Relaxed surfaces of KNiH9C2O10 (P-1)

Miller indices refer to the conventional cell with roughly a = 5.2 Å, b = 6.5 Å, c = 6.8 Å, alpha = 62.0°, beta = 89.6°, gamma = 72.5°. A slab's termination, or an adsorbate's site, needn't be the most stable one. Unless it was free, the lattice is the bulk crystal's, which may come from another functional.

A (010) slab (8 C, 36 H, 4 K, 4 Ni and 40 O atoms, net moment 8 μB), relaxed in r2SCAN+U:
92
Lattice="6.9283 0 0 -0.0787 10.6704 0 0 0 26.6688" pbc="T T F"
K 0.072 0.095 8.233
H 0.468 6.759 8.471
H 1.582 3.354 8.709
O 4.62 7.002 8.749
O 4.789 1.555 8.834
O 1.024 2.592 8.913
O 0.752 7.574 8.901
H 3.503 0.598 9.001
H 3.444 5.923 8.968
H 0.139 2.974 9.169
H 6.834 7.971 9.208
O 2.639 0.158 9.26
O 2.644 5.421 9.307
C 4.603 2.581 9.534
C 4.416 7.99 9.473
O 5.597 3.46 9.622
O 5.42 8.897 9.562
H 2.807 9.977 9.679
H 3.008 4.661 9.8
O 3.366 8.259 10.145
O 3.534 2.871 10.169
H 5.432 4.153 10.427
H 5.299 9.524 10.408
Ni 1.943 1.648 10.584
Ni 1.861 6.912 10.568
O 0.344 0.4 10.873
O 0.361 5.609 11.008
H 0.84 9.258 11.438
H 0.932 3.959 11.502
O 5.217 5.002 11.505
O 5.197 10.376 11.54
C 6.24 0.568 11.634
C 6.195 5.85 11.637
O 1.109 8.396 11.802
H 3.832 0.408 11.931
O 1.239 3.1 11.865
H 3.806 5.761 11.921
O 2.98 0.872 12.142
O 2.963 6.236 12.147
H 0.282 7.94 12.143
H 0.43 2.637 12.221
O 6.034 6.87 12.389
O 6.149 1.531 12.461
H 2.502 0.391 12.864
H 2.493 5.741 12.86
K 3.923 3.308 13.346
K 3.877 8.634 13.323
H 5.378 0.881 13.804
H 5.308 6.202 13.809
O 1.652 10.411 14.208
O 1.766 5.072 14.28
H 0.443 9.305 14.448
O 4.899 0.4 14.527
H 0.591 4.002 14.525
O 4.838 5.706 14.521
H 4.047 0.864 14.737
H 3.994 6.181 14.748
O 6.562 8.843 14.804
O 6.692 3.546 14.867
C 1.64 0.704 15.035
C 1.606 6.092 15.032
O 2.604 1.566 15.128
H 0.032 2.684 15.23
O 2.583 6.94 15.163
H -0.059 7.983 15.167
O 0.512 6.333 15.661
O 0.607 0.872 15.796
Ni 5.939 5.031 16.1
Ni 5.858 10.295 16.084
H 2.369 7.789 16.242
H 2.502 2.418 16.261
O 4.435 3.683 16.523
O 4.267 9.072 16.5
H 4.793 7.282 16.869
H 4.994 1.965 16.99
O 2.204 8.482 17.046
O 2.381 3.046 17.107
C 3.198 9.362 17.135
C 3.385 3.952 17.196
O 5.24 1.114 17.409
O 5.157 6.521 17.361
H 0.967 3.971 17.461
H 0.733 8.968 17.499
H 4.376 0.674 17.667
H 4.356 6.019 17.701
O 0.12 4.368 17.768
O 6.777 9.35 17.756
O 3.012 10.387 17.834
O 3.181 4.94 17.92
H 6.219 8.588 17.96
H 0.404 5.184 18.198
K 0.879 1.177 18.436

A (010) slab (4 C, 18 H, 2 K, 2 Ni and 20 O atoms, net moment 3.9 μB), relaxed in r2SCAN+U with the first 19 atoms held:
46
Lattice="5.3353 0 0 0.0511 6.9281 0 0 0 26.1936" pbc="T T F"
O 4.968 0.392 10.898
H 1.389 0.97 11.447
O 0.339 5.294 11.513
C 4.815 6.287 11.62
O 2.233 1.252 11.846
H 4.938 3.824 11.926
H 2.682 0.432 12.191
O 4.454 2.997 12.158
O 3.854 6.16 12.438
H 4.951 2.508 12.859
K 2.061 3.944 13.334
H 4.506 5.38 13.81
O 0.268 1.729 14.231
H 1.389 0.528 14.478
O 5.003 4.892 14.51
H 4.519 4.065 14.743
O 1.888 6.637 14.822
C 4.642 1.601 15.048
O 3.783 2.595 15.156
K 5.195 6.876 8.253
O 3.789 4.734 8.756
O 2.784 0.984 8.902
H 2.084 1.648 8.866
H 4.709 3.484 8.961
H 2.391 0.089 9.176
O 5.211 2.655 9.264
C 2.712 4.597 9.417
O 1.862 5.582 9.483
H 0.668 3.008 9.728
O 2.41 3.503 10.034
Ni 3.705 1.98 10.623
H 0.97 5.43 10.718
H 2.653 0.01 15.276
O 4.443 0.544 15.724
Ni 0.393 5.916 16.189
H 2.864 2.411 16.41
O 1.613 4.304 16.398
H 3.393 4.842 16.845
O 2.18 2.283 17.143
C 1.311 3.305 17.163
O 4.166 5.192 17.325
H 1.527 0.769 17.697
H 4.633 4.383 17.704
O 1.32 6.756 17.797
O 0.323 3.2 17.89
H 2.13 6.297 18.058

A (12-1) slab (10 C, 45 H, 5 K, 5 Ni and 50 O atoms, net moment 10 μB), relaxed in r2SCAN+U:
115
Lattice="8.7133 0 0 2.88 10.3185 0 0 0 26.1646" pbc="T T F"
O 4.115 0.948 8.007
O 5.278 5.114 7.979
H 8.5 6.463 8.017
O 5.225 9.949 8.095
C 6.555 10.098 8.125
H 5.679 0.867 8.241
H 4.998 6.026 8.191
H 8.682 1.545 8.303
O 7.244 9.04 8.274
H 1.391 0.941 8.437
H 4.922 8.993 8.358
O 6.618 0.574 8.476
K 3.151 3.46 8.603
H 5.989 4.923 8.608
O 0.844 1.738 8.667
O 8.866 6.867 8.808
O 4.422 7.666 8.828
Ni 9.179 8.891 8.769
H 9.835 6.542 8.941
C 3.15 7.583 8.936
O 2.44 8.665 8.856
O 2.598 6.435 9.142
H 6.826 1.02 9.325
O 7.176 4.38 10.075
H 3.001 9.755 10.211
C 6.711 3.247 10.342
H 8.825 4.346 10.327
O 5.384 3.12 10.391
H 3.582 5.776 10.378
O 9.746 4.028 10.527
O 7.387 2.186 10.551
K 6.463 7.197 10.659
O 8.725 8.986 10.696
Ni 0.704 1.974 10.77
H 5.101 2.164 10.79
H 4.636 4.633 10.764
O 2.718 1.84 10.99
H 8.304 9.843 10.981
O 3.248 10.268 11.009
O 4.241 5.48 11.054
H 4.177 9.985 11.247
C 3.419 0.799 11.278
O 4.712 0.939 11.315
H 1.324 4.511 11.325
H 9.384 8.652 11.363
O 5.787 9.98 11.534
H 3.296 3.036 12.445
O 10.38 7.925 12.436
O 8.586 6.64 12.646
C 9.895 6.765 12.622
H 3.307 7.932 12.723
H 6.75 9.268 12.726
O 9.116 2.179 12.777
O 1.882 5.71 12.778
O 4.227 7.615 12.927
K 6.827 0.407 13.082
H 8.739 3.041 13.066
Ni 3.91 5.566 13.082
H 8.267 5.566 13.082
H 7.794 8.092 13.098
O 3.593 3.517 13.238
H 1.071 1.865 13.439
H 4.513 3.201 13.442
O 5.938 5.423 13.387
O 7.417 8.954 13.387
C 6.638 4.368 13.543
O 7.948 4.493 13.519
O 6.154 3.208 13.729
H 4.525 8.097 13.72
O 2.033 1.152 14.631
H 7.15 2.481 14.801
H 6.496 6.622 14.84
O 3.108 10.193 14.849
C 1.521 0.015 14.886
H 3.644 1.147 14.917
O 3.579 5.653 15.111
O 4.572 0.864 15.155
H 8.229 1.29 15.184
O 5.102 9.293 15.174
H 3.185 6.5 15.401
H 2.72 8.968 15.375
Ni 7.116 9.158 15.394
O 7.808 2.147 15.468
K 1.358 3.936 15.505
O 6.787 7.105 15.637
O 9.147 8.947 15.613
H 4.239 5.357 15.787
H 7.708 6.786 15.838
C 9.823 7.885 15.823
O 2.436 8.012 15.774
H 4.819 1.378 15.954
O 9.358 6.752 16.09
H 9.708 10.112 16.84
O 5.222 4.698 17.022
C 4.671 3.549 17.228
H 6.698 4.59 17.224
O 5.38 2.467 17.309
O 3.399 3.467 17.336
Ni 7.355 2.241 17.396
O 7.667 4.266 17.356
O 6.976 9.395 17.498
H 1.831 6.21 17.556
K 4.669 7.672 17.562
O 7.036 0.241 17.688
H 6.43 10.192 17.728
H 2.898 2.14 17.807
O 9.29 2.092 17.891
H 7.852 9.587 17.862
H 10.854 10.266 17.924
C 1.265 1.035 18.04
H 2.822 5.107 17.973
O 2.595 1.184 18.07
H 8.034 4.67 18.148
O 2.542 6.018 18.186
O 3.706 10.185 18.158

A (10-1) slab (6 C, 27 H, 3 K, 3 Ni and 30 O atoms, net moment 6 μB), relaxed in r2SCAN+U:
69
Lattice="6.6176 0 0 -1.8891 7.3187 0 0 0 28.8549" pbc="T T F"
H 1.733 0.183 7.9
H 1.316 5.338 7.878
O 1.75 5.344 8.734
H 2.544 5.969 8.666
H 0.423 -0.001 8.753
O 1.414 0.169 8.804
O 3.56 7.156 8.787
C 4.948 0.762 9.503
O 5.606 1.902 9.562
H 5.034 2.625 10.101
O 3.867 0.658 10.161
Ni 0.664 6.406 10.227
K 1.496 2.795 10.308
O -0.609 4.849 10.251
O 4.284 3.579 10.821
C 4.923 4.71 10.909
O 1.828 5.374 11.528
H 2.81 5.524 11.624
O 1.539 0.135 11.685
O 4.439 5.635 11.658
H -1.135 6.83 11.805
H 4.676 0.928 12.045
H 3.523 3.271 12.236
H 1.408 5.178 12.396
H 1.998 0.193 12.544
H 5.951 1.544 12.763
O 5.16 0.948 12.887
O 0.426 2.77 12.95
H 2.152 2.905 13.028
O 3.111 3.105 13.128
C -0.024 3.635 13.763
O 0.593 4.797 13.835
O 2.78 0.45 14.326
Ni 4.185 1.951 14.427
H -0.068 5.611 14.427
K 3.241 5.611 14.427
O 5.591 3.452 14.529
O -0.729 6.424 15.02
C 1.776 0.268 15.092
O 5.259 0.798 15.727
H 6.218 0.998 15.827
O 1.326 1.133 15.905
O 3.21 2.954 15.968
H 2.419 2.359 16.092
H -0.245 3.71 16.311
H -1.544 6.044 16.459
H 4.847 0.632 16.619
H 3.694 2.974 16.81
H 0.998 4.391 17.05
O 0.214 3.767 17.17
O 2.042 5.586 17.197
H 3.671 5.697 17.23
O 4.653 5.848 17.327
C 1.558 6.511 17.946
O 4.086 0.323 18.034
K 0.257 1.108 18.547
Ni -0.8 4.815 18.628
O 0.472 6.373 18.604
O 4.503 3.244 18.694
H 3.336 1.278 18.754
O 2.764 2.001 19.292
C 3.422 3.141 19.352
O 0.339 3.734 20.051
H 1.33 3.903 20.102
O 2.921 4.065 20.068
O 4.731 5.877 20.12
H 3.937 5.252 20.189
H 0.019 3.719 20.955
H -1.453 5.884 20.977
